Relaxed structures: amorphous SiO2/HfO2 with an oxide layer of 75% Nd and 25% W

Each slab has the added oxide between SiO2 below and HfO2 above. Learned potentials melted, quenched and relaxed it. DFT then relaxed only its middle, for up to 12 steps.

A slab (Hf24Nd6O111Si24W2), relaxed in r2SCAN:
167
Lattice="10.5 0 0 0 10.5 0 0 0 30" pbc="T T F"
O 3.967 4.629 5.258
O 3.258 1.998 5.494
O 1.226 3.705 5.55
O 4.621 7.228 5.591
Si 2.859 3.557 5.853
O 6.643 5.344 5.921
Si 5.016 5.669 6.005
O 9.648 1.973 6.322
O 9.304 4.615 6.301
O 6.356 9.007 6.256
O 3.869 9.921 6.31
O 8.404 7.239 6.359
Si 10.417 3.417 6.532
Si 4.815 8.59 6.525
O 8.76 9.915 6.483
Si 3.644 0.997 6.74
Si 8.084 5.656 6.686
Si 7.81 8.662 6.888
Si 8.967 0.831 7.271
O 5.014 1.647 7.329
O 2.965 3.715 7.465
O 4.716 5.544 7.583
O 7.546 1.38 7.829
O 2.458 1.23 7.882
O 0.539 3.223 8.051
O 4.599 8.04 8.055
O 2.336 6.853 8.239
O 8.011 5.58 8.315
Si 2.073 2.758 8.417
Si 6.07 1.26 8.476
Si 3.93 6.607 8.481
O 7.625 8.585 8.521
O 9.85 0.458 8.565
O 5.637 10.237 8.844
O 10.43 6.488 9.039
O 0.984 8.976 9.13
Si 1.218 7.408 9.356
O 5.966 2.422 9.544
Si 9.108 5.699 9.483
Si 6.408 8.991 9.489
Si 10.396 10.044 9.824
O 2.505 2.991 9.922
O 4.289 6.198 9.994
O 9.463 4.361 10.373
O 8.074 6.235 10.658
O 9.296 9.322 10.744
O 0.633 0.636 10.833
O 6.246 8.43 10.899
O 1.446 7.3 10.966
Si 6.147 2.43 11.157
Si 3.139 3.128 11.41
O 7.287 3.56 11.523
Si 8.314 4.786 11.515
O 6.691 1.034 11.633
O 4.708 2.924 11.638
Si 4.073 5.964 11.595
O 2.981 4.732 11.763
O 2.494 1.885 12.22
O 3.648 7.426 12.169
Si 1.436 0.64 12.293
Si 2.135 7.969 12.304
Nd 8.086 7.974 12.388
O 2.035 9.588 12.385
O 5.406 5.627 12.468
Nd 8.771 1.243 12.586
O 8.682 5.38 12.921
O 0.459 1.034 13.487
O 1.582 7.187 13.64
O 8.326 9.84 13.569
Si 5.256 5.17 14.071
O 5.909 3.724 14.276
O 8.516 2.532 14.378
O 3.661 5.498 14.431
O 8.453 7.57 14.651
Si 2.61 6.704 14.829
Nd 8.209 4.953 15.095
O 6.071 6.114 15.107
O 3.465 8.015 15.244
O 10.395 4.659 15.541
W 8.397 9.25 15.545
O 3.96 0.426 15.824
Nd 10.313 2.093 15.809
O 6.962 10.273 15.802
O 9.799 10.319 15.803
Nd 6.379 2.094 15.934
O 1.968 6.103 16.203
W 3.587 9.414 16.601
Si 0.988 4.861 16.689
O 1.672 3.378 16.841
O 8.405 3.131 16.876
O 5.23 3.667 17.049
O 1.83 9.123 16.979
Nd 4.846 6.003 17.132
O 8.463 8.381 17.14
O 5.114 8.539 17.082
O 0.481 5.035 18.236
O 3.597 9.932 18.548
O 6.782 1.911 18.726
O 3.45 4.701 18.718
O 6.391 6.97 18.692
O 10.403 2.298 18.764
O 3.404 7.358 18.798
O 10.387 9.978 18.77
O 3.389 2.124 18.853
Hf 8.443 3.228 18.913
O 6.849 4.481 18.855
O 10.465 7.48 18.885
Hf 1.755 3.382 19.012
Hf 1.589 8.701 19.027
O 6.931 9.639 18.988
Hf 5.104 3.363 19.09
Hf 8.787 8.743 19.131
Hf 5.199 8.625 19.218
O 8.87 4.85 20.155
Hf 3.426 0.775 20.347
Hf 10.41 0.847 20.295
Hf 6.899 5.91 20.31
Hf 10.487 6.027 20.263
Hf 6.892 0.668 20.37
Hf 3.378 6.006 20.359
O 1.722 10.133 20.446
O 1.623 4.819 20.514
O 5.11 4.848 20.581
O 5.084 10.104 20.643
O 8.722 10.164 20.635
O 8.578 2.14 20.704
O 8.55 7.358 20.687
O 1.637 2.141 20.753
O 5.162 2.11 20.789
O 1.691 7.402 20.763
O 5.124 7.375 20.84
O 3.391 0.993 22.445
O 6.888 0.995 22.443
O 10.386 0.993 22.44
O 3.39 6.244 22.443
O 6.884 6.244 22.445
O 10.389 6.243 22.441
O 3.392 3.521 22.636
O 6.885 3.521 22.637
O 10.39 3.518 22.636
O 3.391 8.77 22.637
O 6.887 8.772 22.635
O 10.389 8.77 22.636
Hf 1.641 2.405 22.924
Hf 5.138 2.403 22.928
Hf 8.637 2.405 22.925
Hf 1.639 7.656 22.922
Hf 5.139 7.653 22.926
Hf 8.638 7.656 22.925
Hf 3.391 4.99 24.027
Hf 6.888 4.989 24.029
Hf 10.39 4.99 24.024
Hf 3.391 10.239 24.028
Hf 6.889 10.241 24.027
Hf 10.39 10.243 24.025
O 1.635 1.036 24.397
O 5.143 1.034 24.403
O 8.641 1.035 24.4
O 1.636 6.284 24.394
O 5.139 6.283 24.401
O 8.64 6.282 24.395
O 1.641 9.095 24.449
O 1.642 3.842 24.451
O 5.137 3.84 24.458
O 8.638 3.84 24.451
O 5.14 9.091 24.454
O 8.638 9.092 24.451

A slab (Hf24Nd6O111Si24W2), relaxed in r2SCAN:
167
Lattice="10.5 0 0 0 10.5 0 0 0 30" pbc="T T F"
O 2.502 4.258 5.177
O 5.231 5.897 5.399
O 10.445 3.09 5.596
Si 3.899 4.96 5.827
O 7.493 2.953 6.021
O 7.966 6.501 6.056
Si 1.437 3.488 6.19
O 4.702 3.563 6.155
Si 9.06 3.06 6.536
Si 6.396 6.218 6.543
O 0.376 6.528 6.569
O 3.147 6.063 6.8
O 2.119 2.193 6.855
Si 6.14 3.351 6.904
Si 9.309 6.097 6.939
O 9.16 4.525 7.181
O 5.918 7.503 7.399
O 6.425 4.864 7.481
Si 1.668 5.991 7.49
O 9.197 1.808 7.57
O 1.319 4.409 7.55
O 5.834 2.175 7.973
O 5.696 10.062 8.138
O 3.481 0.656 8.219
Si 2.323 1.757 8.407
O 9.209 6.753 8.387
Si 5.029 0.92 8.638
Si 6.169 8.598 8.559
O 7.749 8.847 8.75
O 0.892 1.212 8.929
O 1.892 6.64 8.969
Si 9.854 1.72 9.052
Si 8.764 7.827 9.434
O 2.962 2.809 9.5
O 9.746 3.207 9.715
O 5.487 8.121 9.941
O 10.011 8.685 9.921
O 9.176 0.663 10.129
O 5.01 1.268 10.216
Si 1.711 6.42 10.569
O 8.066 7.019 10.625
O 0.45 5.435 10.652
Si 3.874 2.306 10.774
O 3.466 9.391 10.847
Si 10.15 4.087 11.016
Si 9.872 9.926 10.956
Si 4.934 8.801 11.325
O 0.893 10.294 11.289
O 4.743 3.467 11.441
O 2.97 5.732 11.351
O 1.526 7.768 11.481
Si 2.095 9.286 11.689
O 2.873 1.605 11.804
O 8.833 4.672 11.78
O 6.398 5.425 11.823
Si 7.892 5.99 11.809
O 0.494 3.166 12.017
O 5.934 9.805 12.019
O 9.068 9.304 12.256
O 4.545 7.597 12.395
Si 5.64 4.186 12.566
Si 3.674 6.297 12.698
O 9.257 1.465 13.103
Nd 7.077 0.872 13.227
O 8.241 6.817 13.19
O 2.447 9.824 13.189
Si 2.711 0.964 13.283
Si 0.006 2.411 13.386
O 6.634 3.28 13.398
O 4.515 5.072 13.43
Si 8.86 8.346 13.595
O 4.089 1.184 14.049
O 1.351 1.6 13.976
O 2.685 6.521 14.016
O 10.236 3.545 14.509
O 10.094 7.974 14.54
O 7.719 9.136 14.462
Nd 8.396 4.942 15.1
O 2.816 3.673 15.335
O 6.741 1.165 15.511
W 3.2 5.37 15.451
Nd 4.279 0.368 16.106
O 4.765 5.637 16.16
O 6.764 3.828 16.346
Nd 0.818 2.764 16.546
O 7.497 6.732 16.491
Nd 0.761 8.057 16.542
Hf 7.629 8.663 16.47
O 8.987 2.149 16.554
O 2.418 9.476 16.727
O 9.779 4.879 16.85
O 2.066 5.866 16.753
W 7.238 2.184 16.927
O 9.394 9.449 17.032
O 5.938 9.49 16.995
O 2.7 1.507 17.278
O 5.559 1.615 17.765
Nd 5.974 5.426 18.276
Hf 2.262 0.049 18.552
O 7.815 1.042 18.569
O 0.428 1.154 18.566
O 7.784 3.621 18.645
O 3.83 6.766 18.608
O 0.903 3.782 18.725
O 4.067 4.066 18.785
Hf 9.543 4.925 18.792
O 7.632 9.013 18.817
O 0.738 9.096 18.776
O 4.118 9.695 18.947
Hf 9.456 10.262 18.997
Hf 6.018 10.367 18.958
O 0.539 6.377 19.07
Hf 2.468 5.332 19.169
O 8.238 6.302 19.314
O 2.579 1.491 20.106
O 5.813 6.764 20.225
Hf 4.126 7.952 20.22
O 5.874 1.404 20.341
Hf 0.721 2.442 20.28
Hf 7.672 2.497 20.326
Hf 4.266 2.762 20.298
Hf 7.509 7.77 20.394
Hf 0.873 7.892 20.4
O 9.416 1.281 20.543
O 9.521 3.891 20.687
O 2.509 6.66 20.709
O 9.473 8.907 20.699
O 6.009 3.881 20.785
O 2.443 3.962 20.806
O 2.385 9.202 20.773
O 5.951 9.219 20.769
O 0.703 2.759 22.429
O 4.2 2.759 22.43
O 7.702 2.762 22.428
O 0.704 8.01 22.431
O 4.202 8.01 22.432
O 7.705 8.011 22.431
O 0.707 0.035 22.625
O 4.206 0.035 22.625
O 7.707 0.037 22.622
O 0.709 5.287 22.626
O 4.207 5.286 22.625
O 7.708 5.288 22.623
Hf 2.457 4.171 22.915
Hf 5.957 4.173 22.913
Hf 9.457 4.173 22.913
Hf 2.456 9.422 22.917
Hf 5.956 9.423 22.914
Hf 9.456 9.423 22.915
Hf 0.707 1.508 24.013
Hf 4.207 1.508 24.014
Hf 7.708 1.509 24.012
Hf 0.709 6.758 24.016
Hf 4.209 6.756 24.016
Hf 7.709 6.757 24.015
O 2.458 0.36 24.439
O 5.959 0.361 24.438
O 9.457 0.361 24.439
O 2.453 2.801 24.388
O 5.954 2.802 24.384
O 9.454 2.802 24.385
O 2.46 5.609 24.44
O 5.96 5.611 24.439
O 9.458 5.611 24.439
O 2.454 8.051 24.391
O 5.955 8.052 24.387
O 9.457 8.052 24.389

A slab (Hf24Nd6O111Si24W2), relaxed in r2SCAN:
167
Lattice="10.5 0 0 0 10.5 0 0 0 30" pbc="T T F"
O 4.016 4.548 5.457
O 9.2 5.596 5.529
O 5.059 8.904 5.537
O 1.372 5.433 5.576
O 3.246 7.139 5.636
O 6.581 5.103 5.663
O 7.426 7.683 5.702
O 5.934 2.507 5.82
O 7.062 10.428 5.775
O 8.515 2.015 5.924
O 2.529 9.743 5.915
Si 2.9 5.617 6.044
O 0.161 3.307 6.096
Si 5.436 4.038 6.128
Si 7.759 6.128 6.111
O 0.315 0.647 6.226
Si 0.003 4.905 6.25
Si 3.629 8.592 6.208
Si 6.535 8.962 6.203
Si 7.073 1.446 6.354
Si 9.963 1.967 6.626
Si 1.467 10.311 6.999
O 5.168 4.098 7.743
O 2.956 5.472 7.669
O 7.894 6.068 7.722
O 0.84 8.974 7.718
O 10.377 5.223 7.848
O 3.792 8.636 7.844
O 6.391 8.9 7.842
O 7.075 1.338 7.972
O 2.117 0.875 8.073
O 9.82 1.981 8.246
O 5.305 6.587 8.203
Si 4.356 5.309 8.467
O 4.625 1.343 8.552
Si 5.158 8.145 8.585
Si 9.157 5.873 8.701
O 9.627 7.412 9.039
Si 0.073 8.71 9.113
Si 6.06 1.541 9.223
Si 3.189 1.083 9.286
O 9.789 10.099 9.414
Si 9.835 1.203 9.689
O 2.986 2.454 10.074
O 6.15 2.882 10.106
O 8.781 5.133 10.064
O 3.957 5.574 10.073
O 5.21 8.071 10.187
O 6.245 0.3 10.31
O 1.142 8.466 10.281
O 3.14 10.242 10.255
O 8.516 1.438 10.625
O 0.449 1.64 10.793
Si 4.36 6.929 10.982
Si 2.302 9.167 11.179
Si 7.425 0.502 11.391
Nd 1.716 3.514 11.472
Si 9.076 5.477 11.633
O 3.157 7.788 11.602
O 8.15 9.576 11.74
O 9.194 7.099 11.826
O 10.338 4.68 12.118
O 5.295 6.247 12.108
Nd 5.833 3.237 12.207
O 7.62 5.133 12.4
O 1.696 9.857 12.473
Si 8.491 8.287 12.64
O 7.042 1.281 12.746
O 3.632 3.72 12.802
Nd 10.482 0.634 13.035
Si 6.549 6.184 13.121
O 7.178 7.646 13.36
O 1.717 2.201 13.606
O 9.486 8.936 13.733
O 4.819 1.801 14.015
W 3.297 2.716 14.398
O 6.026 5.361 14.368
O 9.117 1.929 14.678
O 3.172 4.271 15.311
Si 10.019 8.74 15.313
O 0.427 10.135 15.311
O 0.453 7.473 15.473
Nd 6.823 1.526 15.569
O 10.313 4.266 15.676
Si 9.663 2.83 15.912
O 2.974 1.684 16.018
O 5.502 3.253 16.085
Nd 1.504 5.658 16.147
O 8.661 8.726 16.183
Hf 5.617 5.282 16.325
O 4.08 6.506 16.711
Hf 1.616 0.329 16.777
O 0.301 2.051 16.838
O 8.289 2.829 16.861
O 6.994 6.515 16.854
O 3.126 9.56 17.026
Hf 7.698 8.079 17.853
O 0.389 9.431 17.878
O 6.245 1.468 18.017
Nd 4.162 2.679 18.028
Hf 3.932 8.019 18.024
O 1.82 6.866 18.179
O 2.197 4.239 18.257
O 5.759 8.834 18.252
O 5.95 4.309 18.401
O 8.086 10.051 18.412
O 1.884 1.288 18.746
Hf 0.557 3.021 18.731
O 9.508 4.412 18.65
O 9.504 7.355 18.654
Hf 7.665 2.796 18.847
W 0.714 8.097 19.056
O 9.558 1.861 19.31
O 2.461 8.807 19.355
O 4.139 6.56 19.596
O 7.353 6.642 19.658
Hf 6.048 10.445 19.729
O 4.365 1.236 19.796
Hf 9.039 0.071 20.045
Hf 2.414 5.364 19.994
Hf 5.776 5.43 20.073
Hf 9.141 5.719 20.055
Hf 2.81 0.112 20.188
O 7.402 1.376 20.316
O 0.626 6.602 20.383
O 0.903 3.897 20.527
O 4.048 4.153 20.483
O 7.606 4.177 20.49
O 0.36 9.383 20.489
O 7.557 9.266 20.64
O 4.377 9.39 20.577
O 2.377 0.007 22.186
O 5.88 0.005 22.184
O 9.377 0.006 22.189
O 2.378 5.254 22.174
O 5.88 5.255 22.174
O 9.379 5.254 22.173
O 2.379 2.725 22.373
O 5.876 2.727 22.374
O 9.377 2.727 22.375
O 2.378 7.98 22.378
O 5.877 7.979 22.378
O 9.378 7.979 22.379
Hf 0.628 3.84 22.655
Hf 4.127 3.84 22.658
Hf 7.626 3.841 22.656
Hf 0.628 9.094 22.671
Hf 4.129 9.092 22.668
Hf 7.628 9.093 22.669
Hf 2.378 1.257 23.768
Hf 5.877 1.255 23.767
Hf 9.376 1.259 23.77
Hf 2.377 6.502 23.76
Hf 5.877 6.502 23.76
Hf 9.377 6.501 23.761
O 0.627 5.206 24.13
O 4.129 5.206 24.131
O 7.63 5.207 24.131
O 0.629 10.46 24.145
O 4.132 10.458 24.142
O 7.626 10.46 24.145
O 0.628 2.402 24.185
O 4.126 2.4 24.189
O 7.625 2.402 24.186
O 0.628 7.646 24.189
O 4.126 7.646 24.19
O 7.625 7.647 24.189

A slab (Hf24Nd6O111Si24W2), relaxed in r2SCAN:
167
Lattice="10.5 0 0 0 10.5 0 0 0 30" pbc="T T F"
O 4.233 2.712 5.348
O 6.726 3.791 5.278
O 1.91 1.123 5.737
O 9.252 4.657 5.774
O 4.84 5.424 5.942
Si 5.255 3.833 5.963
O 0.233 6.815 6.091
O 0.331 9.541 6.113
Si 3.357 1.663 6.264
Si 7.985 3.82 6.306
O 4.16 0.255 6.492
O 8.288 2.269 6.625
O 8.543 8.26 6.567
Si 10.364 5.351 6.73
Si 10.164 8.204 6.726
Si 1.011 0.326 6.839
O 1.026 4.237 6.872
O 6.202 9.382 6.966
O 4.175 7.852 7.098
Si 4.406 6.244 7.308
Si 4.647 9.438 7.345
O 10.489 1.35 7.544
O 2.946 2.609 7.545
O 5.408 3.419 7.56
Si 7.622 9.087 7.62
O 7.623 4.59 7.696
O 3.037 5.492 7.698
Si 8.918 1.454 7.863
Si 2.288 4.052 7.874
O 8.337 10.475 7.956
O 1.908 10.267 8.063
O 9.9 5.67 8.262
O 10.433 8.205 8.34
Si 6.268 4.406 8.549
O 5.475 5.844 8.516
O 4.267 9.809 8.886
O 7.386 8.302 9.005
O 8.599 2.178 9.26
Si 10.288 6.881 9.268
Si 2.765 10.2 9.414
O 1.889 3.969 9.458
O 6.672 4.018 10.052
O 2.556 1.006 10.253
O 0.899 6.244 10.265
O 2.387 8.865 10.285
Si 8.072 8.627 10.428
O 9.187 7.37 10.484
O 8.669 10.144 10.54
Si 8.307 1.243 10.611
Si 1.428 4.787 10.757
O 6.74 1.492 10.913
O 4.544 3.023 11.171
Si 6.104 2.984 11.194
O 0.21 3.957 11.528
O 4.435 7.59 11.493
O 6.958 8.546 11.575
Si 3.11 8.553 11.69
O 9.176 1.88 11.793
O 2.551 5.005 11.897
Nd 3.094 1.734 12.244
Si 5.846 7.614 12.327
O 1.926 7.83 12.55
O 3.553 9.914 12.473
Si 10.303 2.682 12.603
O 6.778 3.485 12.634
Nd 8.713 5.326 12.712
O 6.685 6.283 12.697
O 0.914 1.705 13.18
Si 3.105 4.867 13.436
O 4.698 4.721 13.531
O 5.421 8.153 13.789
O 4.949 1.956 13.888
Si 5.686 3.406 13.941
O 9.727 3.54 13.853
O 2.486 3.562 14.084
Si 1.73 7.384 14.078
O 2.809 6.194 14.342
O 0.228 6.798 14.326
Nd 4.399 10.021 14.619
O 8.415 5.99 14.885
O 2.129 8.628 15.045
Nd 6.083 6.391 15.229
O 6.319 4.037 15.259
Nd 0.984 2.732 15.522
O 7.631 8.434 15.54
O 2.767 0.77 15.936
O 5.917 0.309 16.088
W 9.727 6.365 16.069
O 0.277 4.938 16.378
O 0.16 0.778 16.486
O 5.196 8.24 16.542
Hf 1.522 9.802 16.565
O 10.304 8.003 16.708
W 6.98 9.475 16.795
O 8.279 0.136 17.22
O 8.682 5.921 17.498
Nd 4.386 1.24 17.77
O 3.045 9.466 17.921
O 3.121 3.202 18.108
O 0.567 2.83 18.224
O 7.625 8.31 18.247
O 5.745 6.204 18.31
O 3.214 6.318 18.31
Hf 9.856 1.035 18.401
O 5.739 3.066 18.412
O 0.623 9.74 18.448
Hf 4.511 7.976 18.48
O 5.711 9.844 18.47
Hf 9.856 4.466 18.709
O 8.613 2.578 18.757
Hf 4.409 4.627 18.794
O 0.292 6.358 18.775
Hf 9.723 8.21 18.927
O 8.943 10.162 19.614
O 3.111 1.06 19.784
Hf 1.947 2.796 19.832
Hf 7.013 2.945 19.904
O 8.272 4.742 19.914
Hf 7.086 6.379 19.898
Hf 1.944 6.394 19.96
Hf 7.082 9.659 20.002
Hf 2.029 9.848 19.967
O 3.126 8.12 20.105
O 0.588 1.141 20.296
O 3.052 4.597 20.27
O 5.758 7.996 20.349
O 6.301 1.071 20.381
O 0.522 4.403 20.356
O 5.768 4.632 20.435
O 8.45 7.754 20.41
O 0.627 8.162 20.454
O 1.755 2.816 22.068
O 7.005 2.818 22.067
O 1.753 6.306 22.069
O 7.004 6.308 22.069
O 1.751 9.807 22.065
O 7.001 9.812 22.063
O 4.478 2.808 22.267
O 9.726 2.81 22.261
O 4.475 6.306 22.268
O 9.725 6.309 22.265
O 4.473 9.804 22.261
O 9.724 9.81 22.256
Hf 0.339 1.06 22.547
Hf 5.587 1.056 22.549
Hf 0.338 8.059 22.548
Hf 0.342 4.559 22.551
Hf 5.592 4.558 22.555
Hf 5.587 8.056 22.551
Hf 8.252 9.808 23.647
Hf 3.003 2.806 23.655
Hf 8.253 2.808 23.651
Hf 3.002 6.304 23.656
Hf 8.253 6.309 23.654
Hf 3 9.802 23.652
O 1.705 1.06 24.021
O 6.956 1.062 24.02
O 1.708 4.559 24.029
O 6.959 4.561 24.03
O 1.704 8.056 24.024
O 6.957 8.063 24.022
O 4.145 1.051 24.074
O 9.397 1.056 24.072
O 4.151 4.554 24.081
O 9.401 4.557 24.075
O 4.146 8.056 24.079
O 9.398 8.062 24.073

A slab (Hf24Nd6O111Si24W2), relaxed in r2SCAN:
167
Lattice="10.5 0 0 0 10.5 0 0 0 30" pbc="T T F"
O 2.177 1.953 5.075
O 4.917 3.121 5.337
O 10.025 1.533 5.493
O 7.594 2.522 5.59
O 1.139 9.95 5.595
O 7.888 10.375 5.722
Si 3.613 2.255 5.848
Si 1.027 1.058 5.854
O 4.228 0.771 6.022
Si 8.544 1.323 6.138
O 7.317 7.693 6.12
Si 6.32 3.353 6.174
O 6.665 4.953 6.182
O 0.892 7.412 6.334
O 9.104 5.886 6.455
O 3.289 8.769 6.473
Si 1.653 8.799 6.643
O 0.946 4.78 6.676
Si 7.343 9.203 6.723
Si 7.544 6.204 6.762
Si 0.102 6.146 6.984
Si 4.272 9.977 6.992
O 3.107 3.1 7.148
O 5.803 9.532 7.114
O 1.308 1.248 7.459
O 6.145 2.661 7.653
Si 2.081 4.221 7.684
O 8.712 1.345 7.783
O 3.034 5.487 8.039
O 8.376 9.32 8.002
O 1.35 9.315 8.184
O 7.179 6.339 8.341
O 3.615 0.023 8.377
Si 2.012 0.276 8.57
O 10.498 6.438 8.563
Si 8.544 0.18 8.906
O 5.13 4.358 9.118
Si 5.93 2.988 9.229
O 1.465 3.894 9.171
Si 4.03 5.487 9.303
O 4.831 6.866 9.428
Si 6.428 6.796 9.706
O 9.812 0.095 9.812
O 7.256 0.313 9.862
O 1.73 0.555 10.135
O 5.11 1.924 10.131
O 7.293 3.258 10.052
Si 10.069 6.221 10.076
O 9.25 4.846 10.207
O 6.67 8.302 10.185
Si 1.754 4.566 10.658
O 3.268 5.155 10.684
O 9.177 7.417 10.679
O 6.844 5.747 10.88
O 0.931 6.016 10.934
Si 6.896 9.667 10.945
Si 0.392 0.191 11.006
Si 7.87 4.469 10.96
Si 5.088 1.348 11.647
O 0.328 9.129 11.596
O 1.417 3.585 11.808
O 5.637 10.263 11.762
Si 9.384 8.41 11.948
O 8.122 9.459 12.019
O 3.549 1.306 12.075
O 10.426 1.148 12.16
O 8.198 4.072 12.49
O 5.994 2.029 12.787
Nd 10.36 3.073 13.213
O 9.64 7.649 13.322
Nd 1.629 7.687 13.31
O 2.166 9.93 13.368
Si 2.877 0.818 13.454
O 6.37 8.168 13.928
O 2.074 2.128 14.104
Nd 6.599 3.666 14.24
O 5.388 5.634 14.241
O 0.995 5.486 14.307
O 3.702 7.858 14.367
Nd 6.57 10.475 14.405
O 4.041 0.829 14.668
W 5.29 7.216 15.007
O 7.962 1.975 15.094
O 1.007 8.292 15.419
O 10.011 3.762 15.535
Si 0.81 4.759 15.713
Nd 9.452 7.574 15.651
W 3.03 2.152 15.85
O 4.777 3.028 15.753
O 8.069 9.402 15.831
O 2.06 3.726 16.14
O 5.346 9.272 16.117
O 6.846 6.924 16.349
O 2.057 0.784 16.361
Nd 2.83 9.016 16.447
O 4.135 6.774 16.591
O 7.101 4.157 16.695
Hf 8.74 2.721 16.833
O 0.412 5.781 16.914
Hf 6.882 8.871 17.351
O 10.229 1.703 17.639
O 7.116 1.728 17.737
O 3.849 1.866 17.651
Hf 5.579 3.029 17.68
O 8.623 7.401 18.083
Hf 7.272 5.787 18.179
O 8.968 4.487 18.39
Hf 3.723 6.123 18.439
O 2.338 7.702 18.365
O 5.395 4.853 18.541
O 5.789 7.52 18.615
O 8.246 9.843 18.619
O 2.224 4.88 18.764
O 2.013 10.269 18.823
Hf 0.302 5.243 18.91
O 5.445 10.186 18.912
Hf 0.309 0.983 19.365
Hf 3.637 0.883 19.5
Hf 7.173 0.773 19.593
O 1.954 2.163 19.718
O 5.442 2.245 19.671
O 8.927 1.867 19.877
Hf 8.793 8.256 20.008
Hf 1.863 8.515 20.09
O 0.007 9.458 20.148
O 7.533 6.462 20.24
O 0.21 6.791 20.178
O 3.809 6.838 20.347
Hf 5.331 8.514 20.288
O 3.596 9.515 20.588
O 7.165 9.297 20.732
O 0.206 4.172 20.902
O 7.231 4.015 21.234
O 3.726 4.089 21.218
O 7.112 1.539 21.508
O 0.273 1.618 21.495
O 3.714 1.576 21.46
Hf 8.948 3 21.612
Hf 1.995 3.056 21.614
Hf 5.467 3.095 21.668
O 5.464 7.5 22.046
O 1.962 7.5 22.051
O 8.976 7.496 22.05
Hf 0.233 5.963 22.25
Hf 3.733 5.966 22.248
Hf 7.238 5.964 22.248
O 1.982 4.977 22.747
O 5.484 4.98 22.745
O 1.967 10.071 22.728
O 5.472 10.072 22.716
O 8.967 10.067 22.731
O 8.982 4.973 22.755
Hf 0.212 0.669 23.275
Hf 3.714 0.672 23.265
Hf 7.215 0.671 23.277
O 1.972 2.007 23.43
O 5.471 2.007 23.432
O 8.973 2.003 23.448
Hf 1.969 8.403 23.857
Hf 5.47 8.408 23.852
Hf 8.973 8.399 23.858
O 0.224 7.148 23.995
O 3.723 7.152 23.989
O 7.223 7.154 23.986
O 0.219 9.589 24.577
O 3.725 9.594 24.568
O 7.213 9.592 24.577
